Relaxed structures: Fm-3m NaCl(100) on Cmce Ba2PdF6(100)

5 cells of NaCl(100) on 2 of Ba2PdF6(100), with [031] along [01-1]; the film is strained by −1.1% and −1.1% in the plane and +0.7% along its normal. The learned potential PET-MAD placed the film on the substrate, for up to three pairs of terminations. DFT then relaxed up to 6 Å on each side of the interface, with the rest of the substrate held and the rest of the film rigid, and the same atoms of each slab alone.

The interface (24 Ba, 35 Cl, 72 F, 35 Na and 12 Pd atoms), relaxed in r2SCAN+rVV10:
178
Lattice="6.1398 6.141 0 -6.1398 6.141 0 0 0 57.6" pbc="T T F"
F -1.484 4.646 7.112
F -4.645 7.627 7.108
F 1.495 7.627 7.108
F -1.484 10.786 7.112
Ba 0.006 3.067 8.331
Ba -3.067 6.137 8.33
Ba 3.072 6.137 8.33
Ba 0.006 9.208 8.331
F -1 1 9.677
F -2.068 4.059 9.741
F -5.137 5.144 9.671
F 1.003 5.144 9.671
F -1 7.141 9.677
F -4.054 8.219 9.734
F 2.085 8.219 9.734
F -2.068 10.2 9.741
Pd -3.066 3.067 11.115
Pd -6.138 6.141 11.085
Pd 0.001 6.141 11.085
Pd -3.066 9.209 11.115
F 2.084 2.089 12.5
F -2.084 4.052 12.5
F -5.154 5.159 12.5
F 0.986 5.159 12.5
F -0.986 7.123 12.5
F 5.154 7.123 12.5
F 2.084 8.23 12.5
F -2.084 10.193 12.5
Ba 0 3.071 13.83
Ba -3.07 6.141 13.83
Ba 3.07 6.141 13.83
Ba 0 9.211 13.83
F -1.535 1.568 15.359
F -1.535 4.639 15.359
F 1.535 4.573 15.359
F 4.605 4.639 15.359
F -4.605 7.643 15.359
F 1.535 7.643 15.359
F -1.535 7.709 15.359
F 1.535 10.714 15.359
Ba 0 0 16.889
Ba -3.07 3.07 16.889
Ba 3.07 3.07 16.889
Ba 0 6.141 16.889
F 0.986 2.089 18.218
F -0.986 4.052 18.218
F -4.056 5.159 18.218
F 2.084 5.159 18.218
F -2.084 7.123 18.218
F 4.056 7.123 18.218
F 0.986 8.23 18.218
F -0.986 10.193 18.218
Pd 0 3.071 19.622
Pd -3.07 6.141 19.622
Pd 3.07 6.141 19.622
Pd 0 9.211 19.622
F 0.986 2.089 21.025
F -0.986 4.052 21.025
F -4.056 5.159 21.025
F 2.084 5.159 21.025
F -2.084 7.123 21.025
F 4.056 7.123 21.025
F 0.986 8.23 21.025
F -0.986 10.193 21.025
Ba 0 0 22.355
Ba -3.07 3.07 22.355
Ba 3.07 3.07 22.355
Ba 0 6.141 22.355
F -1.535 1.568 23.884
F -1.535 4.639 23.884
F 1.535 4.573 23.884
F 4.605 4.639 23.884
F -4.605 7.643 23.884
F 1.535 7.643 23.884
F -1.535 7.709 23.884
F 1.535 10.714 23.884
Ba 0 3.071 25.413
Ba -3.07 6.141 25.413
Ba 3.07 6.141 25.413
Ba 0 9.211 25.413
F 2.721 9.353 25.899
F 3.049 3.34 25.999
F -5.452 5.563 26.267
F 0.733 5.292 26.539
F -1.046 7.233 26.846
F 4.934 7.34 26.815
F 1.153 2.4 27.812
Pd -2.943 3.124 27.797
F -2.406 5.021 27.776
F 2.497 7.416 27.848
Pd 5.983 6.123 27.94
Pd -3.081 9.056 27.921
F -1.214 9.684 27.976
Pd 0.05 6.211 28.142
F 1.04 11.076 28.966
F 1.172 5.078 29.31
F 4.987 6.599 29.594
F -2.291 3.037 29.67
F -0.479 7.245 29.778
F -3.078 8.519 29.857
Ba 0.376 2.694 30.413
Ba -2.921 5.566 30.465
Ba 2.295 7.137 30.528
Ba -0.795 10.139 30.568
F -5.116 6.544 31.406
F 1.601 9.515 31.385
F -0.833 4.574 31.508
F 3.294 5.109 31.53
Cl 4.302 7.942 33.352
Cl 1.813 2.979 33.598
Na -0.589 4.358 33.646
Na -5.521 6.654 33.573
Cl 0.673 6.837 33.554
Na 1.894 9.3 33.599
Na 3.075 5.415 33.68
Cl -3.014 5.575 33.759
Cl -0.621 10.348 33.779
Na -1.84 7.958 33.908
Na -1.824 1.826 36.364
Na 1.834 3.045 36.437
Cl -0.597 4.291 36.442
Cl -5.529 6.742 36.447
Na 0.648 6.75 36.426
Na -3.068 5.508 36.504
Cl 3.082 5.506 36.453
Cl 1.879 9.191 36.451
Na -0.583 10.428 36.515
Cl -1.826 7.968 36.555
Cl -1.827 1.827 39.265
Cl 1.857 3.056 39.265
Na -0.599 4.284 39.265
Cl -3.055 5.512 39.265
Na 3.085 5.512 39.265
Na -5.511 6.74 39.265
Cl 0.629 6.74 39.265
Na -1.827 7.968 39.265
Na 1.857 9.197 39.265
Cl -0.599 10.425 39.265
Na -1.827 1.827 42.058
Na 1.857 3.056 42.058
Cl -0.599 4.284 42.058
Na -3.055 5.512 42.058
Cl 3.085 5.512 42.058
Cl -5.511 6.74 42.058
Na 0.629 6.74 42.058
Cl -1.827 7.968 42.058
Cl 1.857 9.197 42.058
Na -0.599 10.425 42.058
Cl -1.827 1.827 44.852
Cl 1.857 3.056 44.852
Na -0.599 4.284 44.852
Cl -3.055 5.512 44.852
Na 3.085 5.512 44.852
Na -5.511 6.74 44.852
Cl 0.629 6.74 44.852
Na -1.827 7.968 44.852
Na 1.857 9.197 44.852
Cl -0.599 10.425 44.852
Cl -0.597 4.287 47.632
Cl 3.087 5.515 47.632
Cl -5.509 6.743 47.632
Cl -1.825 7.971 47.632
Cl 1.859 9.2 47.632
Na -1.82 1.837 47.663
Na 1.864 3.066 47.663
Na -3.048 5.522 47.663
Na 0.636 6.75 47.663
Na -0.592 10.435 47.663
Na -0.597 4.286 50.382
Na 3.087 5.514 50.382
Na -5.508 6.742 50.382
Na -1.825 7.971 50.382
Na 1.859 9.199 50.382
Cl -1.826 1.83 50.492
Cl 1.858 3.058 50.492
Cl -3.054 5.514 50.492
Cl 0.63 6.742 50.492
Cl -0.598 10.427 50.492

The strained slab of Fm-3m NaCl(100) alone (35 Cl and 35 Na atoms), relaxed in r2SCAN+rVV10:
70
Lattice="6.1398 6.141 0 -6.1398 6.141 0 0 0 30.24" pbc="T T F"
Cl -1.822 1.827 6.689
Cl 1.86 3.058 6.693
Cl -3.051 5.513 6.689
Cl 0.634 6.744 6.69
Cl -0.595 10.425 6.692
Na -0.593 4.286 6.803
Na 3.089 5.513 6.804
Na -5.505 6.741 6.802
Na -1.823 7.969 6.803
Na 1.862 9.198 6.803
Na -1.827 1.829 9.503
Na 1.857 3.058 9.511
Cl -0.599 4.287 9.543
Na -3.054 5.514 9.514
Cl 3.083 5.514 9.544
Cl -5.514 6.742 9.544
Na 0.63 6.742 9.506
Cl -1.829 7.969 9.544
Cl 1.857 9.199 9.545
Na -0.6 10.426 9.511
Cl -1.829 1.832 12.324
Cl 1.855 3.06 12.324
Na -0.601 4.288 12.324
Cl -3.057 5.516 12.324
Na 3.083 5.516 12.324
Na -5.513 6.745 12.324
Cl 0.627 6.745 12.324
Na -1.829 7.973 12.324
Na 1.855 9.201 12.324
Cl -0.601 10.429 12.324
Na -1.829 1.832 15.118
Na 1.855 3.06 15.118
Cl -0.601 4.288 15.118
Na -3.057 5.516 15.118
Cl 3.083 5.516 15.118
Cl -5.513 6.745 15.118
Na 0.627 6.745 15.118
Cl -1.829 7.973 15.118
Cl 1.855 9.201 15.118
Na -0.601 10.429 15.118
Cl -1.829 1.832 17.911
Cl 1.855 3.06 17.911
Na -0.601 4.288 17.911
Cl -3.057 5.516 17.911
Na 3.083 5.516 17.911
Na -5.513 6.745 17.911
Cl 0.627 6.745 17.911
Na -1.829 7.973 17.911
Na 1.855 9.201 17.911
Cl -0.601 10.429 17.911
Na -1.822 1.842 20.722
Na 1.862 3.07 20.722
Cl -0.599 4.291 20.691
Na -3.05 5.526 20.722
Cl 3.085 5.519 20.691
Cl -5.511 6.747 20.691
Na 0.634 6.754 20.722
Cl -1.827 7.976 20.691
Cl 1.857 9.204 20.691
Na -0.594 10.439 20.722
Na -0.599 4.29 23.442
Na 3.085 5.519 23.442
Na -5.511 6.747 23.442
Na -1.827 7.975 23.442
Na 1.857 9.203 23.442
Cl -1.828 1.834 23.551
Cl 1.856 3.062 23.551
Cl -3.056 5.519 23.551
Cl 0.628 6.747 23.551
Cl -0.6 10.431 23.551
